Relaxed surfaces of Pb3Ba4Nb4Ti4O24 (P-3m1)

Miller indices refer to the conventional cell with roughly a = 5.7 Å, c = 18.8 Å. A slab's termination, or an adsorbate's site, needn't be the most stable one. Unless it was free, the lattice is the bulk crystal's, which may come from another functional.

A (10-10) slab (12 Ba, 12 Nb, 72 O, 9 Pb and 12 Ti atoms, net moment 0.3 μB), relaxed in r2SCAN with the first 43 atoms held:
117
Lattice="5.7276 0 0 0 18.5835 0 0 0 30.6808" pbc="T T F"
O 1.432 0 12.86
O 4.296 0 12.86
O 1.432 9.292 12.86
O 4.296 9.292 12.86
O 0 16.278 13.647
Nb 2.864 0.996 13.687
Ba 2.864 4.575 13.687
Nb 2.864 8.133 13.687
O 0 11.589 13.7
Ba 2.864 11.826 13.687
Pb 2.864 15.71 13.687
O 0 4.605 13.825
O 1.467 2.306 14.494
O 4.261 2.306 14.494
O 1.421 6.994 14.52
O 4.307 6.994 14.52
O 1.312 13.979 14.583
O 4.416 13.979 14.583
O 2.864 0 15.34
Ti 0 3.068 15.34
Ti 0 5.848 15.34
Pb 0 9.292 15.34
O 2.864 9.292 15.34
Ti 0 12.736 15.34
Ti 0 15.515 15.34
O 1.312 4.605 16.098
O 4.416 4.605 16.098
O 1.421 11.589 16.161
O 4.307 11.589 16.161
O 1.467 16.278 16.187
O 4.261 16.278 16.187
O 0 13.979 16.855
O 0 2.306 17.034
Pb 2.864 2.874 16.994
Ba 2.864 6.757 16.994
O 0 6.994 16.981
Nb 2.864 10.451 16.994
Ba 2.864 14.009 16.994
Nb 2.864 17.588 16.994
O 1.432 0 17.821
O 4.296 0 17.821
O 1.432 9.292 17.821
O 4.296 9.292 17.821
O 0.076 0.376 7.458
O 5.699 9.264 7.542
Ba 5.612 11.885 8.594
Ba 5.722 4.568 8.723
Pb 0.444 16.203 8.826
O 2.852 4.604 8.898
Nb 5.72 8.134 8.927
O 2.868 11.53 8.869
O 2.642 16.463 8.899
Nb 5.722 1.078 9.053
O 1.427 6.965 9.296
O 4.296 6.957 9.3
O 1.396 2.297 9.405
O 4.281 2.274 9.357
O 1.392 13.927 9.562
O 4.095 14.025 9.645
Ti 2.757 12.877 10.191
O 0.037 18.237 10.248
Ti 2.864 3.194 10.314
Ti 2.856 5.895 10.257
Pb 2.855 9.812 10.324
O 5.717 9.266 10.399
Ti 2.938 15.56 10.387
O 4.229 4.611 11.041
O 1.496 4.625 11.053
O 1.413 11.517 11.176
O 4.297 11.517 11.181
O 1.332 16.186 11.269
O 4.295 16.275 11.358
O 2.789 13.915 11.897
O 2.858 2.36 12.001
O 2.866 6.95 11.976
Ba 5.692 13.98 11.979
Pb 0.006 2.956 12.137
Ba 5.726 6.765 12.096
Nb 5.718 10.464 12.116
Nb 0.01 17.522 12.159
Nb 0.01 1.061 18.522
Pb 0.006 15.627 18.544
Nb 5.718 8.119 18.565
Ba 5.726 11.819 18.584
Ba 5.692 4.604 18.702
O 2.866 11.634 18.705
O 2.858 16.223 18.679
O 2.789 4.668 18.783
O 4.295 2.308 19.322
O 1.332 2.397 19.412
O 1.413 7.066 19.505
O 4.297 7.066 19.5
O 1.496 13.958 19.627
O 4.229 13.972 19.64
Ti 2.938 3.024 20.293
O 5.717 9.318 20.282
O 0.037 0.347 20.433
Pb 2.855 8.772 20.357
Ti 2.856 12.689 20.424
Ti 2.864 15.39 20.367
Ti 2.757 5.706 20.489
O 4.095 4.559 21.036
O 1.392 4.656 21.119
O 1.396 16.287 21.276
O 4.281 16.309 21.324
O 1.427 11.619 21.385
O 4.296 11.626 21.381
Nb 5.722 17.506 21.628
O 2.642 2.121 21.782
O 2.868 7.054 21.812
Nb 5.72 10.45 21.754
O 2.852 13.98 21.782
Pb 0.444 2.38 21.855
Ba 5.722 14.016 21.958
Ba 5.612 6.698 22.087
O 5.699 9.319 23.139
O 0.076 18.207 23.223

A (01-11) slab (12 Ba, 12 Nb, 72 O, 9 Pb and 12 Ti atoms, net moment 0.3 μB), relaxed in r2SCAN with the first 64 atoms held:
117
Lattice="5.7276 0 0 -2.8638 19.2341 0 0 0 32.261" pbc="T T F"
Ti 2.864 6.929 12.226
O 1.397 3.289 12.321
O 4.331 3.289 12.321
Nb 0 11.803 12.637
O 0 17.849 12.692
Ti 2.864 4.244 12.943
Pb 2.864 17.31 12.878
O 1.552 5.924 13.279
O 4.176 5.924 13.279
O 2.864 8.46 13.516
Ba 0 8.234 13.589
O 0 1.279 13.734
O -1.432 10.896 13.734
O 1.432 10.896 13.734
Ba 2.864 13.558 13.879
O 0 13.333 13.953
O -1.312 15.869 14.19
O 1.312 15.869 14.19
Ti 0 17.549 14.526
Pb 0 4.482 14.591
O 2.864 3.944 14.776
Nb 2.864 9.99 14.832
O -1.467 18.504 15.147
O 1.467 18.504 15.147
Ti 0 14.863 15.242
Nb 0 0.744 15.588
Ba 2.864 6.552 15.75
O 0 6.617 15.875
O 1.421 9.104 15.931
O 4.307 9.104 15.931
O 1.432 1.919 16.131
O 4.296 1.919 16.131
Pb 0 11.536 16.131
O 2.864 11.536 16.131
O -1.421 13.967 16.33
O 1.421 13.967 16.33
O 0 16.455 16.386
Ba 2.864 16.52 16.511
Nb 2.864 3.094 16.673
Ti 0 8.208 17.019
O 1.467 4.568 17.114
O 4.261 4.568 17.114
Nb 2.864 13.082 17.429
O 2.864 19.128 17.485
Ti 0 5.523 17.735
Pb 0 18.589 17.67
O 1.312 7.203 18.071
O 4.416 7.203 18.071
O 0 9.739 18.308
Ba 2.864 9.513 18.382
O 2.864 2.558 18.527
O -1.432 12.175 18.527
O 1.432 12.175 18.527
O 2.864 14.612 18.745
Ba 0 14.838 18.672
O -1.552 17.148 18.982
O 1.552 17.148 18.982
Ti 2.864 18.828 19.318
Pb 2.864 5.762 19.383
O 0 5.223 19.569
Nb 0 11.269 19.624
O 1.467 0.549 19.94
O 4.261 0.549 19.94
Ti 2.864 16.143 20.035
O 2.671 16.92 8.003
Pb 0.417 17.003 8.074
O -0.021 9.468 8.622
Ba -0.098 12.433 8.887
O 0.101 19.098 8.941
O 2.888 12.103 9.256
O 1.417 14.577 9.373
O -1.629 14.72 9.391
Ti 2.93 16.393 9.65
Nb -0.001 8.731 10.249
Ti 2.768 13.756 10.226
O 1.313 17.2 10.337
O -1.444 17.357 10.43
Nb -0.022 18.831 10.722
Ba 0.009 5.244 11.034
O 1.425 7.723 10.959
O 4.308 7.724 10.97
Pb 2.87 10.775 11.03
O 1.408 0.821 11.202
O 2.864 5.368 11.213
O 4.345 0.723 11.285
O 0.002 10.214 11.374
O -1.4 12.606 11.504
O 1.425 12.595 11.509
O 2.805 15.139 11.634
Ba -0.032 15.299 11.661
Nb -0.011 1.811 12.024
Nb 2.836 1.994 20.244
Ba -0.01 7.888 20.577
O -1.467 10.354 20.74
O 2.887 7.694 20.78
O 1.436 10.353 20.761
O 1.369 3.141 20.925
Pb 2.856 12.291 21.05
O -0.001 12.735 21.064
O 2.866 17.697 21.064
O 4.21 3.118 21.174
Nb -0.062 4.336 21.246
Ba 0.012 17.809 21.192
O -1.426 15.299 21.269
O 1.416 15.301 21.262
Nb -0.003 14.335 22.046
O 4.371 5.768 22.118
Ti 2.927 9.381 22.074
O 1.233 5.538 22.227
Ti 2.651 6.633 22.63
O 1.592 8.369 22.877
O 4.382 8.599 22.948
O 2.823 10.99 22.987
Ba 0.076 10.875 23.303
O 0.011 13.693 23.719
Pb -0.493 6.792 24.1
O 3.021 6.464 24.331

A (01-12) slab (12 Ba, 12 Nb, 72 O, 9 Pb and 12 Ti atoms, net moment 3.9 μB), relaxed in r2SCAN:
117
Lattice="5.7276 0 0 0 21.0657 0 0 0 28.9274" pbc="T T F"
O 5.553 1.301 7.567
O 3.187 9.86 8.042
O 1.408 3.995 8.121
O 4.161 4.016 8.103
Ba 5.586 8.8 8.166
O 0.928 11.558 8.186
Nb 5.634 2.935 8.359
Ti 2.794 5.364 8.711
O 1.477 6.687 8.684
O 4.133 6.676 8.689
Ti 5.724 16.023 8.709
O 0.008 17.761 8.662
Nb 2.464 11.159 9.078
Ba 2.843 18.067 9.364
Pb 5.438 20.978 9.521
O 1.479 15.496 9.674
O 4.251 15.531 9.68
O 3.139 20.621 9.744
O 3.036 12.912 9.849
O 5.625 2.268 10.142
Pb 5.677 5.706 10.072
Pb 5.442 12.668 10.068
O 4.484 10.579 10.369
O 2.815 5.125 10.51
O 1.579 10.335 10.52
Ba 2.836 7.956 10.778
O 5.689 8.027 10.934
Nb 2.845 14.732 10.939
Ti 2.854 20.698 11.533
O 1.651 18.971 11.596
Ti 5.648 9.842 11.713
O 4.21 18.87 11.675
O 1.42 0.73 11.94
O 2.851 16.428 11.95
Ba 0.019 16.708 11.901
O 4.357 0.671 11.98
Nb 5.726 2.254 12.194
O 1.46 14.032 12.168
O 4.292 14.053 12.164
O 1.411 3.498 12.326
O 4.287 3.501 12.335
Nb 2.869 4.796 12.543
O 1.441 6.304 12.629
O 4.21 6.345 12.631
O 0.027 11.62 12.564
Ba 2.846 11.45 12.729
Ti 0.011 7.373 12.929
O 4.361 9.157 12.89
Ti 2.912 18.263 12.857
O 1.265 9.071 12.956
Nb 0.027 13.438 13.491
Ba 0.021 20.099 13.643
O 2.879 20.027 13.66
O 5.692 1.812 14.103
O 1.422 17.597 14.16
O 4.274 17.565 14.184
Pb 2.858 1.312 14.391
O 2.841 4.672 14.464
Pb 2.858 8.032 14.536
Pb 2.942 15.205 14.464
O 5.712 15.205 14.464
O 4.274 12.844 14.743
O 5.692 7.532 14.824
O 1.422 12.812 14.767
Ba 0.021 10.31 15.284
O 2.879 10.382 15.267
Nb 0.027 16.971 15.436
O 4.361 0.187 16.037
O 1.265 0.273 15.971
Ti 0.011 1.97 15.999
Ti 2.912 12.147 16.07
Ba 2.846 18.96 16.198
O 1.441 3.04 16.298
O 4.21 2.999 16.297
Nb 2.869 4.547 16.384
O 0.027 18.79 16.363
O 1.411 5.845 16.601
O 4.287 5.843 16.593
Nb 5.726 7.09 16.733
O 1.46 16.377 16.759
O 4.292 16.357 16.764
O 4.357 8.673 16.947
O 1.42 8.614 16.987
Ba 0.019 13.701 17.027
O 2.851 13.982 16.978
Ti 5.648 20.567 17.215
O 1.651 11.438 17.331
O 4.21 11.54 17.252
Ti 2.854 9.712 17.394
O 5.689 1.317 17.994
Nb 2.845 15.677 17.988
Ba 2.836 1.388 18.149
O 2.815 4.219 18.417
O 1.579 20.075 18.407
O 4.484 19.83 18.559
O 5.625 7.075 18.786
Pb 5.677 3.638 18.855
Pb 5.442 17.741 18.859
O 3.036 17.498 19.079
O 3.139 9.788 19.183
O 4.251 14.879 19.248
O 1.479 14.913 19.253
Pb 5.438 9.432 19.406
Ba 2.843 12.342 19.563
Nb 2.464 19.25 19.849
O 1.477 2.657 20.244
O 4.133 2.668 20.239
Ti 2.794 3.98 20.216
Ti 5.724 14.387 20.218
O 0.008 12.649 20.265
Nb 5.634 6.409 20.569
O 0.928 18.852 20.741
Ba 5.586 0.544 20.761
O 1.408 5.349 20.807
O 4.161 5.328 20.824
O 3.187 20.55 20.886
O 5.553 8.043 21.36
